Relaxed point defects in AlTaO4 (C2/m)

Each is one defect in a periodic cell, named by the atoms that it adds and removes. Nearby atoms may have rearranged, and its site needn't be the most stable one. Unless it was free, the lattice is the bulk crystal's, which may come from another functional.

O in place of one Ta atom (Al16O65Ta15, charge -4, atomic moments summing to 0.8 μB), loosely relaxed in r2SCAN:
96
Lattice="1.9554 7.5567 -6.1536 1.9554 -7.5567 -6.1536 -10.176 0 -6.1407" pbc="T T T"
O -6.153 -0.02 -16.447
Al -4.396 -0.012 -16.448
O -4.029 -0.012 -14.644
Al -4.03 -1.775 -14.288
Al -4.017 1.752 -14.294
O 0.102 -0.018 -14.172
O -5.823 1.937 -14.19
O -5.851 -1.945 -14.114
Ta -6.372 -3.683 -13.959
Ta -6.372 3.651 -13.953
O -3.738 -1.869 -12.482
O -3.746 1.868 -12.481
O 2.109 -0.02 -12.396
O -0.547 -1.945 -12.166
O -7.711 1.201 -12.203
O -0.54 1.906 -12.163
O -6.524 -3.814 -12.139
O -6.716 0.29 -12.104
O -6.477 3.772 -12.127
Ta -3.939 -5.668 -10.68
Ta -3.957 -1.89 -10.694
Ta -3.953 1.875 -10.689
Ta -3.936 5.647 -10.679
O -4.417 -3.765 -10.505
O 1.576 -1.933 -10.526
O -4.487 -0.006 -10.532
Ta 2.227 -0.019 -10.452
O 1.583 1.892 -10.507
O -4.401 3.748 -10.482
Al -0.341 -1.862 -10.363
Al -0.337 1.819 -10.358
Al -6.391 -3.798 -10.344
Al -6.424 0.005 -10.303
Al -6.383 3.777 -10.333
O -5.972 -5.667 -10.167
O -6.029 -1.881 -10.165
O -0.139 -0.02 -10.15
O -5.976 5.644 -10.157
O -2.137 -5.663 -10.068
O -8.219 -3.774 -10.096
O 0.019 -3.809 -10.111
O -2.174 -1.919 -10.063
O -6.008 1.888 -10.081
O -2.171 1.883 -10.061
O -8.21 3.781 -10.087
O 0.013 3.763 -10.104
O -2.137 5.634 -10.067
O -8.241 -0.133 -9.999
O 1.863 -0.058 -8.596
O -4.08 -5.619 -8.428
O -6.233 -3.758 -8.415
O 1.97 -3.778 -8.437
O -4.099 -1.882 -8.418
O -0.256 -1.919 -8.377
O -6.247 -0.017 -8.368
O -4.086 1.857 -8.395
O -0.243 1.867 -8.362
O -6.242 3.76 -8.386
O 1.971 3.754 -8.435
O -4.081 5.597 -8.427
O -0.219 -5.686 -8.349
O -0.22 5.651 -8.35
Al 0.176 -0.03 -8.173
Al 0.168 -3.785 -8.138
Al -5.936 -1.923 -8.142
Al -5.93 1.906 -8.139
Al 0.172 3.746 -8.136
O -1.809 -3.794 -7.992
O -7.833 -1.908 -7.973
O -1.849 -0.022 -7.995
O -7.84 1.867 -8.014
O -1.802 3.755 -7.99
Ta -2.307 -5.683 -7.809
Ta -2.305 -1.908 -7.807
Ta -8.339 -0.021 -7.787
Ta -2.294 1.868 -7.801
Ta -2.308 5.646 -7.811
O 0.283 -3.764 -6.324
O -5.715 -1.938 -6.33
O 0.184 -0.088 -6.332
O -5.728 1.915 -6.333
O 0.291 3.734 -6.326
O -2.446 -1.911 -5.995
O -8.313 -0.011 -5.984
O -2.431 1.864 -5.989
Ta 0.153 -3.812 -4.501
Ta 0.164 -0.015 -4.522
Ta 0.163 3.783 -4.507
O -6.252 -0.01 -4.377
O -0.355 -1.904 -4.312
O -0.333 1.866 -4.323
Al -2.273 -1.899 -4.167
Al -2.271 1.863 -4.165
O -1.913 -0.016 -3.946
O 0.01 -0.009 -2.188
Al -1.795 -0.019 -1.847

Al in place of one O atom (Al17O63Ta16, charge +1), loosely relaxed in r2SCAN:
96
Lattice="1.9554 7.5567 -6.1536 1.9554 -7.5567 -6.1536 -10.176 0 -6.1407" pbc="T T T"
Al -4.461 -0.002 -16.546
O -6.235 -0.002 -16.139
Al -4.004 2.06 -14.355
Al -3.995 -2.067 -14.345
O -5.857 -1.889 -14.098
O 0.329 -0.003 -14.134
O -5.866 1.889 -14.102
Ta -6.474 -3.792 -13.974
Ta -6.475 3.793 -13.974
Ta -6.42 -0.002 -13.933
Al -2.816 0.008 -13.195
O -3.672 -1.578 -12.507
O -3.676 1.58 -12.505
O 2.337 -0.001 -12.44
O -6.64 -3.764 -12.171
O -6.637 3.769 -12.171
O -0.445 -1.931 -12.119
O -6.538 0 -12.131
O -0.443 1.929 -12.118
Ta -3.968 -5.666 -10.668
O -4.489 -3.738 -10.66
O -4.491 3.739 -10.656
Ta -3.967 5.666 -10.669
Ta -3.97 -1.882 -10.616
Ta 2.128 -0.002 -10.649
Ta -3.971 1.883 -10.615
O 1.615 -1.882 -10.452
O 1.617 1.878 -10.45
Al -6.467 -3.738 -10.384
O -4.478 0 -10.446
Al -6.465 3.74 -10.383
Al -0.335 -1.898 -10.316
Al -6.441 0 -10.33
Al -0.335 1.894 -10.316
O -6.081 -5.659 -10.114
O -2.196 -5.737 -10.057
O 0.001 -3.783 -10.112
O -6.063 -1.883 -10.119
O -2.179 -1.882 -10.093
O -8.246 0 -10.064
O 0.033 -0.002 -10.097
O -6.064 1.884 -10.118
O -2.179 1.881 -10.094
O 0.002 3.78 -10.111
O -6.077 5.659 -10.108
O -2.195 5.735 -10.059
O -8.266 -3.779 -10.05
O -8.264 3.781 -10.048
O -4.162 -5.414 -8.486
O -4.115 -1.903 -8.461
O -4.114 1.901 -8.46
O -4.156 5.405 -8.485
O -0.242 -5.663 -8.358
O 1.921 -3.776 -8.409
O -6.318 -3.723 -8.366
O -0.262 -1.902 -8.355
O -6.305 0.001 -8.367
O 1.968 -0.004 -8.378
O -0.262 1.897 -8.355
O -6.316 3.719 -8.36
O 1.921 3.775 -8.409
O -0.242 5.66 -8.357
Al 0.081 -3.813 -8.134
Al -5.938 -1.868 -8.128
Al 0.112 -0.002 -8.135
Al -5.937 1.867 -8.126
Al 0.083 3.808 -8.134
O -1.869 -3.806 -7.995
O -7.899 -1.891 -7.981
O -1.84 -0.002 -7.989
O -7.902 1.89 -7.977
O -1.864 3.802 -7.993
Ta -2.368 -5.776 -7.767
Ta -2.313 -1.921 -7.781
Ta -8.387 0 -7.815
Ta -2.313 1.916 -7.78
Ta -2.365 5.768 -7.768
O 0.262 -3.782 -6.328
O -5.77 -1.849 -6.325
O 0.281 -0.001 -6.337
O -5.769 1.846 -6.325
O 0.264 3.779 -6.327
O -2.486 -1.901 -5.985
O -8.532 -0.005 -6.01
O -2.486 1.896 -5.984
Ta 0.109 -3.778 -4.532
Ta 0.129 -0.001 -4.537
Ta 0.11 3.774 -4.531
O -0.363 -1.89 -4.335
O -6.449 -0.001 -4.281
O -0.361 1.887 -4.333
Al -2.32 -1.872 -4.166
Al -2.321 1.869 -4.165
O -1.92 -0.002 -3.973
O 0.011 -0.002 -2.271
Al -1.769 -0.001 -1.957

Al in place of one O atom (Al17O63Ta16, charge +3), loosely relaxed in r2SCAN:
96
Lattice="1.9554 7.5567 -6.1536 1.9554 -7.5567 -6.1536 -10.176 0 -6.1407" pbc="T T T"
Al -4.538 0 -16.54
O -6.291 0 -16.199
Al -2.192 -0.001 -14.814
O -4.064 0 -14.533
Al -4.007 -1.996 -14.281
Al -4.007 1.995 -14.28
O -5.879 -1.862 -14.172
O -0.417 -0.001 -14.189
O -5.879 1.861 -14.171
Ta -6.414 -3.786 -13.977
Ta -6.468 -0.001 -13.96
Ta -6.413 3.786 -13.978
O -3.799 -1.934 -12.493
O 2.127 -0.002 -12.502
O -3.798 1.933 -12.493
O -6.53 -3.788 -12.173
O -6.579 -0.002 -12.171
O -6.53 3.788 -12.174
O -0.437 -1.949 -12.117
O -0.438 1.946 -12.117
Ta -3.941 -5.633 -10.75
Ta -3.942 5.632 -10.751
Ta -3.943 -1.881 -10.685
Ta 2.065 -0.001 -10.685
Ta -3.942 1.879 -10.685
O -4.442 -3.795 -10.484
O 1.613 -1.898 -10.46
O -4.449 -0.001 -10.537
O 1.613 1.895 -10.461
O -4.443 3.793 -10.484
Al -6.413 -3.753 -10.377
Al -6.408 0 -10.375
Al -6.413 3.751 -10.378
Al -0.339 -1.901 -10.302
Al -0.338 1.898 -10.302
O -6.029 -1.892 -10.151
O -6.029 1.891 -10.151
O -5.983 -5.735 -10.14
O -2.187 -5.659 -10.063
O -8.227 -3.796 -10.083
O 0.018 -3.805 -10.062
O -2.158 -1.872 -10.077
O -8.224 0 -10.08
O 0.038 -0.002 -10.115
O -2.158 1.87 -10.076
O -8.227 3.794 -10.082
O 0.017 3.802 -10.062
O -5.984 5.734 -10.139
O -2.188 5.656 -10.063
O -4.115 -5.749 -8.376
O -6.274 -3.765 -8.401
O 1.97 -3.789 -8.406
O -4.105 -1.884 -8.435
O -0.225 -1.877 -8.354
O -6.279 -0.001 -8.422
O 1.95 -0.001 -8.389
O -4.105 1.883 -8.436
O -0.225 1.874 -8.354
O -6.275 3.763 -8.401
O 1.971 3.786 -8.406
O -4.116 5.748 -8.375
O -0.29 -5.753 -8.304
O -0.29 5.75 -8.305
Al -5.916 -1.87 -8.193
Al -5.916 1.869 -8.192
Al 0.17 -3.717 -8.132
Al 0.133 -0.001 -8.126
Al 0.171 3.714 -8.131
O -1.829 -3.74 -8.026
O -7.857 -1.899 -8.02
O -1.806 -0.002 -8.004
O -7.858 1.898 -8.019
O -1.828 3.737 -8.025
Ta -2.329 -1.858 -7.804
Ta -8.309 0 -7.823
Ta -2.329 1.854 -7.804
Ta -2.219 -5.573 -7.743
Ta -2.22 5.572 -7.743
O -5.77 -1.763 -6.373
O -5.769 1.761 -6.372
O 0.26 -3.787 -6.335
O 0.285 -0.002 -6.328
O 0.26 3.785 -6.335
O -2.478 -1.882 -6.001
O -8.387 -0.002 -6.001
O -2.477 1.879 -6.002
Ta 0.147 -3.77 -4.527
Ta 0.162 -0.002 -4.533
Ta 0.148 3.766 -4.526
O -0.367 -1.883 -4.321
O -0.367 1.88 -4.322
Al -2.314 -1.878 -4.203
Al -2.314 1.875 -4.204
O -1.944 -0.001 -3.917
O 0.066 -0.001 -2.239
Al -1.685 -0.002 -1.991

Al in place of one O atom (Al17O63Ta16, charge +5), loosely relaxed in r2SCAN:
96
Lattice="1.9554 7.5567 -6.1536 1.9554 -7.5567 -6.1536 -10.176 0 -6.1407" pbc="T T T"
Al -4.509 -0.002 -16.688
O -6.245 -0.001 -16.105
Al -3.862 -2.106 -14.213
O 0.195 -0.001 -14.244
Al -3.862 2.103 -14.213
Ta -6.429 -3.756 -13.976
O -5.699 -1.759 -14.014
O -5.699 1.756 -14.014
Ta -6.429 3.754 -13.978
Ta -6.57 -0.002 -13.896
O -3.503 -1.363 -12.473
O 2.264 0.002 -12.497
O -3.503 1.364 -12.47
Al -2.133 0.003 -12.284
O -6.591 -3.765 -12.174
O -0.843 -1.387 -12.234
O -0.84 1.389 -12.231
O -6.592 3.761 -12.175
O -6.691 -0.001 -12.109
Ta -3.959 -5.693 -10.699
Ta 2.114 -0.001 -10.701
Ta -3.958 5.689 -10.699
O -4.493 -3.775 -10.622
Ta -4.041 -1.887 -10.605
O 1.511 -1.864 -10.607
Ta -4.042 1.885 -10.602
O 1.511 1.862 -10.603
O -4.495 3.773 -10.624
Al -6.464 -3.784 -10.378
Al -0.379 -1.864 -10.356
O -4.535 -0.001 -10.445
Al -0.379 1.863 -10.355
Al -6.464 3.782 -10.379
Al -6.491 -0.002 -10.326
O -0.019 -3.743 -10.171
O -0.018 3.742 -10.171
O -6.084 -1.912 -10.123
O -2.225 -1.84 -10.107
O -8.285 -0.002 -10.064
O -0.008 -0.001 -10.093
O -2.225 1.839 -10.106
O -6.085 1.91 -10.122
O -6.033 -5.746 -10
O -2.18 -5.653 -10.025
O -8.238 -3.884 -10.033
O -8.238 3.882 -10.032
O -6.034 5.743 -10.001
O -2.178 5.653 -10.026
O -4.132 -1.902 -8.496
O -4.132 1.901 -8.494
O -4.076 -5.73 -8.427
O -0.224 -5.63 -8.381
O 1.964 -3.672 -8.438
O -0.305 -1.9 -8.376
O -6.333 -0.001 -8.388
O 1.886 -0.002 -8.407
O -0.305 1.899 -8.376
O 1.964 3.672 -8.439
O -0.223 5.629 -8.38
O -4.075 5.712 -8.431
O -6.259 -3.743 -8.313
O -6.259 3.74 -8.311
Al 0.157 -3.741 -8.14
Al -5.959 -1.856 -8.131
Al 0.063 -0.001 -8.146
Al -5.959 1.855 -8.131
Al 0.157 3.74 -8.14
O -7.917 -1.924 -7.997
O -1.878 0 -8.013
O -7.918 1.92 -7.996
Ta -2.242 -5.671 -7.885
O -1.866 -3.801 -7.864
Ta -8.422 -0.001 -7.889
O -1.861 3.8 -7.861
Ta -2.241 5.669 -7.886
Ta -2.341 -1.876 -7.784
Ta -2.34 1.876 -7.782
O 0.226 0 -6.358
O 0.305 -3.783 -6.341
O -5.745 -1.841 -6.336
O -5.746 1.837 -6.335
O 0.31 3.779 -6.34
O -8.616 -0.002 -6.087
O -2.539 -1.859 -6.003
O -2.54 1.857 -6.002
Ta 0.1 -0.001 -4.559
Ta 0.136 -3.793 -4.546
Ta 0.137 3.791 -4.546
O -0.37 -1.916 -4.357
O -6.462 -0.002 -4.369
O -0.37 1.915 -4.355
Al -2.297 -1.899 -4.212
Al -2.298 1.898 -4.211
O -1.946 -0.001 -3.979
O -0.024 -0.002 -2.311
Al -1.793 -0.001 -2.013

Al in place of one O atom (Al17O63Ta16, charge -1), loosely relaxed in r2SCAN:
96
Lattice="1.9554 7.5567 -6.1536 1.9554 -7.5567 -6.1536 -10.176 0 -6.1407" pbc="T T T"
Al -4.468 0.136 -16.605
O -6.244 0.258 -16.156
O -4.333 0.032 -14.5
Al -4.007 -1.86 -14.292
Al -3.965 1.903 -14.257
O -5.918 -1.892 -14.172
O 0.126 0.005 -14.168
O -5.925 1.95 -13.994
Ta -6.434 3.84 -13.966
Ta -6.412 -3.846 -13.921
Ta -6.399 0.009 -13.944
O -3.812 -1.865 -12.484
O 2.159 0.056 -12.502
O -3.78 1.899 -12.446
O -0.566 -1.879 -12.171
O -6.585 -3.698 -12.111
O -6.522 -0.016 -12.13
O -0.503 1.892 -12.146
O -6.673 3.977 -12.07
Al -7.694 5.701 -11.903
Ta -3.962 -1.88 -10.68
Ta 2.151 -0.087 -10.69
Ta -3.971 5.67 -10.662
Ta -3.92 -5.65 -10.64
Ta -3.941 1.878 -10.642
O -4.426 -3.768 -10.482
O -4.44 0.003 -10.459
O 1.622 1.874 -10.5
O -4.483 3.774 -10.473
O 1.429 -1.871 -10.439
Al -6.409 -3.757 -10.321
Al -0.393 -1.884 -10.344
Al -6.426 -0.005 -10.3
Al -0.31 1.867 -10.338
Al -6.394 3.683 -10.242
O -6.017 -5.62 -10.111
O 0.02 -3.764 -10.105
O -6.007 -1.882 -10.108
O -2.181 -1.875 -10.054
O -8.221 0.023 -10.07
O 0.013 0.013 -10.103
O -6.026 1.857 -10.082
O -2.152 1.893 -10.06
O 0.023 3.782 -10.121
O -6.117 5.654 -10.131
O -2.174 5.684 -10.087
O -2.134 -5.655 -10.047
O -8.233 -3.785 -10.014
O -8.181 3.527 -9.946
O -4.089 -5.673 -8.4
O -6.263 -3.786 -8.35
O 1.977 -3.729 -8.413
O -4.088 -1.882 -8.392
O 1.983 -0.036 -8.413
O -4.099 1.874 -8.393
O -0.23 1.894 -8.364
O 1.942 3.736 -8.425
O -4.134 5.686 -8.441
O -0.24 5.675 -8.364
O -0.222 -5.644 -8.35
O -0.25 -1.877 -8.333
O -6.299 -0.009 -8.303
O -6.275 3.748 -8.312
Al 0.122 3.77 -8.155
Al 0.163 -3.755 -8.144
O -7.753 -1.918 -8.122
Al -5.889 -1.88 -8.138
Al 0.158 0.001 -8.137
Al -5.942 1.826 -8.061
O -1.817 -3.766 -7.976
O -1.815 0.011 -7.983
O -1.84 3.793 -8.02
Ta -2.29 -5.654 -7.792
Ta -2.296 -1.876 -7.78
Ta -2.303 1.895 -7.789
Ta -2.329 5.68 -7.814
O -7.884 1.833 -7.713
Ta -8.462 -0.153 -7.592
O 0.224 3.743 -6.353
O 0.3 -3.766 -6.324
O -5.793 -1.905 -6.314
O 0.299 0.019 -6.323
O -5.666 1.891 -6.277
O -2.452 -1.866 -5.978
O -2.447 1.903 -5.989
Ta 0.144 -3.791 -4.516
Ta 0.185 0.056 -4.506
Ta 0.242 3.916 -4.538
O -6.446 0.006 -4.364
O -0.338 -1.874 -4.311
O -0.309 1.938 -4.337
Al -2.274 -1.864 -4.175
Al -2.239 1.938 -4.182
O -1.92 0.029 -3.94
O 0.014 0.068 -2.216
Al -1.822 0.031 -1.998

Al in place of one O atom (Al17O63Ta16, charge -3), loosely relaxed in r2SCAN:
96
Lattice="1.9554 7.5567 -6.1536 1.9554 -7.5567 -6.1536 -10.176 0 -6.1407" pbc="T T T"
Al -4.474 0.112 -16.682
O -6.231 0.244 -16.167
O -4.326 0.029 -14.469
Al -3.992 -1.852 -14.287
Al -3.967 1.893 -14.255
O -5.91 -1.898 -14.17
O 0.129 0.01 -14.189
O -5.915 1.928 -13.977
Ta -6.443 3.842 -14.005
Ta -6.398 -3.833 -13.919
Ta -6.376 0.018 -13.935
O -3.804 -1.878 -12.482
O 2.143 0.053 -12.505
O -3.763 1.903 -12.451
O -0.568 -1.874 -12.158
O -6.589 -3.713 -12.099
O -6.54 -0.041 -12.111
O -0.511 1.89 -12.143
O -6.699 4.008 -12.052
Al -7.734 5.653 -11.998
Ta -3.981 -1.882 -10.671
Ta 2.164 -0.1 -10.686
Ta -3.937 -5.653 -10.636
Ta -3.955 1.878 -10.641
Ta -3.975 5.668 -10.647
O -4.438 -3.771 -10.465
O 1.625 1.862 -10.508
O -4.483 3.772 -10.466
O 1.42 -1.871 -10.428
O -4.447 0.002 -10.45
Al -6.413 -3.763 -10.31
Al -0.403 -1.877 -10.345
Al -6.428 -0.007 -10.291
Al -0.316 1.859 -10.344
Al -6.398 3.704 -10.253
O -6.028 -5.636 -10.109
O 0.012 -3.761 -10.106
O -6.023 -1.885 -10.091
O -8.225 0.012 -10.051
O 0.009 0.012 -10.098
O -6.034 1.863 -10.086
O -2.153 1.887 -10.056
O 0.016 3.777 -10.13
O -6.088 5.66 -10.088
O -2.167 5.68 -10.068
O -2.138 -5.648 -10.047
O -8.246 -3.776 -10.021
O -2.186 -1.873 -10.047
O -8.185 3.532 -9.943
O -4.089 -5.672 -8.404
O -0.214 -5.64 -8.359
O -6.265 -3.791 -8.359
O 1.978 -3.717 -8.419
O -4.086 -1.882 -8.397
O 1.989 -0.031 -8.424
O -4.098 1.88 -8.397
O -0.221 1.893 -8.367
O 1.924 3.72 -8.447
O -4.117 5.684 -8.426
O -0.224 5.676 -8.37
O -0.242 -1.875 -8.332
O -6.281 -0.001 -8.305
O -6.271 3.745 -8.312
Al 0.165 -3.752 -8.155
Al 0.12 3.769 -8.161
Al -5.882 -1.875 -8.112
Al 0.17 0.003 -8.132
Al -5.939 1.833 -8.063
O -1.815 -3.763 -7.993
O -7.727 -1.903 -8.012
O -1.809 0.012 -7.99
O -1.833 3.791 -8.035
Ta -2.281 -5.654 -7.798
Ta -2.287 -1.875 -7.786
Ta -2.294 1.895 -7.798
Ta -2.307 5.683 -7.81
O -7.884 1.843 -7.742
Ta -8.464 -0.135 -7.569
O 0.223 3.753 -6.359
O 0.292 -3.766 -6.338
O -5.728 -1.907 -6.303
O 0.302 0.021 -6.318
O -5.668 1.898 -6.283
O -2.459 -1.867 -5.974
O -2.461 1.907 -5.988
Ta 0.13 -3.797 -4.526
Ta 0.181 0.056 -4.487
Ta 0.241 3.922 -4.53
O -6.435 0.006 -4.353
O -0.315 1.944 -4.352
O -0.344 -1.87 -4.31
Al -2.281 -1.862 -4.181
Al -2.25 1.941 -4.192
O -1.929 0.033 -3.949
O -0.002 0.092 -2.246
Al -1.817 0.035 -2.002

Al in place of one O atom (Al17O63Ta16, charge +2, atomic moments summing to 0.8 μB), loosely relaxed in r2SCAN:
96
Lattice="1.9554 7.5567 -6.1536 1.9554 -7.5567 -6.1536 -10.176 0 -6.1407" pbc="T T T"
Al -4.536 -0.001 -16.541
O -6.293 -0.001 -16.201
Al -2.197 -0.001 -14.817
O -4.084 -0.001 -14.54
Al -4.008 -2.004 -14.285
Al -4.008 2.002 -14.285
O -5.882 -1.867 -14.171
O -0.431 -0.001 -14.177
O -5.882 1.865 -14.171
Ta -6.422 -3.788 -13.978
Ta -6.458 -0.001 -13.966
Ta -6.421 3.787 -13.978
O -3.801 -1.926 -12.493
O 2.128 -0.001 -12.509
O -3.801 1.925 -12.493
O -6.541 -3.78 -12.173
O -6.572 -0.001 -12.173
O -6.541 3.778 -12.173
O -0.45 -1.952 -12.096
O -0.45 1.949 -12.096
Ta -3.943 -5.628 -10.73
Ta -3.94 -1.883 -10.681
Ta 2.067 -0.002 -10.692
Ta -3.94 1.881 -10.681
Ta -3.943 5.626 -10.731
O -4.459 -3.785 -10.486
O 1.626 -1.894 -10.461
O -4.452 -0.001 -10.532
O 1.626 1.892 -10.46
O -4.459 3.783 -10.485
Al -6.415 -3.752 -10.376
Al -6.408 -0.001 -10.372
Al -6.415 3.75 -10.376
Al -0.336 -1.9 -10.299
Al -0.335 1.898 -10.298
O -6.008 -5.726 -10.149
O -2.186 -5.664 -10.067
O -8.226 -3.79 -10.075
O 0.029 -3.798 -10.08
O -6.033 -1.887 -10.145
O -2.159 -1.867 -10.075
O -8.224 -0.001 -10.08
O 0.045 -0.001 -10.118
O -6.033 1.885 -10.145
O -2.159 1.865 -10.075
O -8.227 3.789 -10.075
O 0.029 3.795 -10.08
O -6.008 5.724 -10.148
O -2.186 5.663 -10.067
O -4.146 -5.743 -8.419
O -6.279 -3.759 -8.395
O 1.967 -3.786 -8.408
O -4.102 -1.889 -8.43
O -0.208 -1.87 -8.359
O -6.281 -0.001 -8.415
O 1.957 -0.001 -8.39
O -4.103 1.887 -8.43
O -0.208 1.867 -8.359
O -6.28 3.757 -8.395
O 1.967 3.784 -8.407
O -4.146 5.741 -8.419
O -0.258 -5.733 -8.33
O -0.258 5.731 -8.33
Al -5.913 -1.869 -8.181
Al -5.913 1.867 -8.18
Al 0.154 -3.738 -8.136
Al 0.133 -0.001 -8.13
Al 0.155 3.736 -8.136
O -1.778 -3.721 -8.031
O -7.865 -1.898 -8.017
O -1.801 -0.001 -8.004
O -7.865 1.896 -8.016
O -1.778 3.719 -8.031
Ta -2.317 -1.871 -7.798
Ta -8.318 -0.001 -7.824
Ta -2.317 1.869 -7.797
Ta -2.229 -5.594 -7.727
Ta -2.229 5.593 -7.727
O -5.787 -1.763 -6.363
O -5.786 1.761 -6.363
O 0.283 -3.786 -6.333
O 0.293 -0.001 -6.33
O 0.284 3.785 -6.333
O -2.466 -1.882 -5.992
O -8.408 -0.002 -6.004
O -2.466 1.879 -5.992
Ta 0.147 -3.772 -4.53
Ta 0.16 -0.002 -4.535
Ta 0.146 3.769 -4.53
O -0.356 -1.883 -4.325
O -0.356 1.881 -4.325
Al -2.312 -1.882 -4.191
Al -2.312 1.88 -4.19
O -1.941 -0.001 -3.926
O 0.063 -0.001 -2.245
Al -1.698 -0.001 -1.999

Al in place of one O atom (Al17O63Ta16, charge +4, atomic moments summing to 0.4 μB), loosely relaxed in r2SCAN:
96
Lattice="1.9554 7.5567 -6.1536 1.9554 -7.5567 -6.1536 -10.176 0 -6.1407" pbc="T T T"
Al -4.503 -0.001 -16.614
O -6.27 -0.001 -16.172
Al -3.923 -2.016 -14.25
O 0.18 -0.001 -14.253
Al -3.924 2.014 -14.251
Ta -6.439 -3.771 -13.966
O -5.773 -1.849 -14.021
O -5.773 1.847 -14.023
Ta -6.439 3.769 -13.966
Ta -6.459 -0.001 -13.926
O -3.513 -1.376 -12.453
O 2.242 0 -12.505
O -3.514 1.375 -12.453
Al -2.171 0 -12.332
O -6.607 -3.793 -12.164
O -0.86 -1.383 -12.238
O -0.86 1.381 -12.238
O -6.607 3.79 -12.164
O -6.591 -0.001 -12.126
Ta -3.973 -5.691 -10.702
Ta 2.102 -0.001 -10.702
Ta -3.973 5.688 -10.702
O -4.478 -3.768 -10.632
Ta -4.032 -1.889 -10.601
O 1.499 -1.871 -10.615
Ta -4.032 1.886 -10.6
O 1.499 1.869 -10.614
O -4.479 3.766 -10.631
Al -6.463 -3.792 -10.369
Al -0.383 -1.861 -10.353
O -4.511 -0.001 -10.414
Al -0.383 1.859 -10.353
Al -6.463 3.79 -10.369
Al -6.474 -0.001 -10.333
O -0.028 -3.747 -10.17
O -0.028 3.745 -10.17
O -6.04 -5.703 -10.053
O -6.074 -1.915 -10.121
O -2.216 -1.855 -10.084
O -8.27 -0.001 -10.072
O -0.013 -0.001 -10.084
O -6.074 1.913 -10.121
O -2.216 1.854 -10.084
O -6.04 5.701 -10.053
O -2.187 -5.65 -10.027
O -8.248 -3.852 -10.038
O -8.248 3.851 -10.037
O -2.187 5.649 -10.027
O -4.123 -1.906 -8.48
O -4.123 1.904 -8.48
O -4.095 -5.716 -8.429
O -0.234 -5.634 -8.381
O 1.952 -3.702 -8.444
O -0.289 -1.903 -8.369
O -6.321 -0.001 -8.388
O 1.945 -0.001 -8.436
O -0.289 1.9 -8.368
O 1.952 3.7 -8.444
O -0.234 5.632 -8.381
O -4.095 5.712 -8.43
O -6.261 -3.764 -8.317
O -6.261 3.761 -8.317
Al 0.152 -3.748 -8.137
Al -5.953 -1.871 -8.134
Al 0.12 -0.001 -8.142
Al -5.953 1.869 -8.134
Al 0.152 3.746 -8.137
O -7.896 -1.91 -7.998
O -1.851 -0.001 -7.999
O -7.897 1.908 -7.997
Ta -2.266 -5.672 -7.891
O -1.862 -3.804 -7.855
Ta -8.403 -0.001 -7.855
O -1.861 3.802 -7.855
Ta -2.266 5.67 -7.892
Ta -2.33 -1.874 -7.781
Ta -2.33 1.873 -7.78
O 0.26 -0.001 -6.35
O 0.306 -3.778 -6.338
O -5.743 -1.837 -6.337
O -5.743 1.834 -6.337
O 0.306 3.776 -6.338
O -8.561 -0.002 -6.052
O -2.534 -1.855 -5.998
O -2.534 1.852 -5.998
Ta 0.133 -3.79 -4.541
Ta 0.114 -0.001 -4.549
Ta 0.133 3.787 -4.541
O -0.376 -1.91 -4.357
O -0.376 1.908 -4.357
O -6.453 -0.001 -4.341
Al -2.304 -1.898 -4.207
Al -2.304 1.896 -4.206
O -1.945 -0.001 -3.972
O -0.011 -0.002 -2.296
Al -1.794 -0.001 -2.013
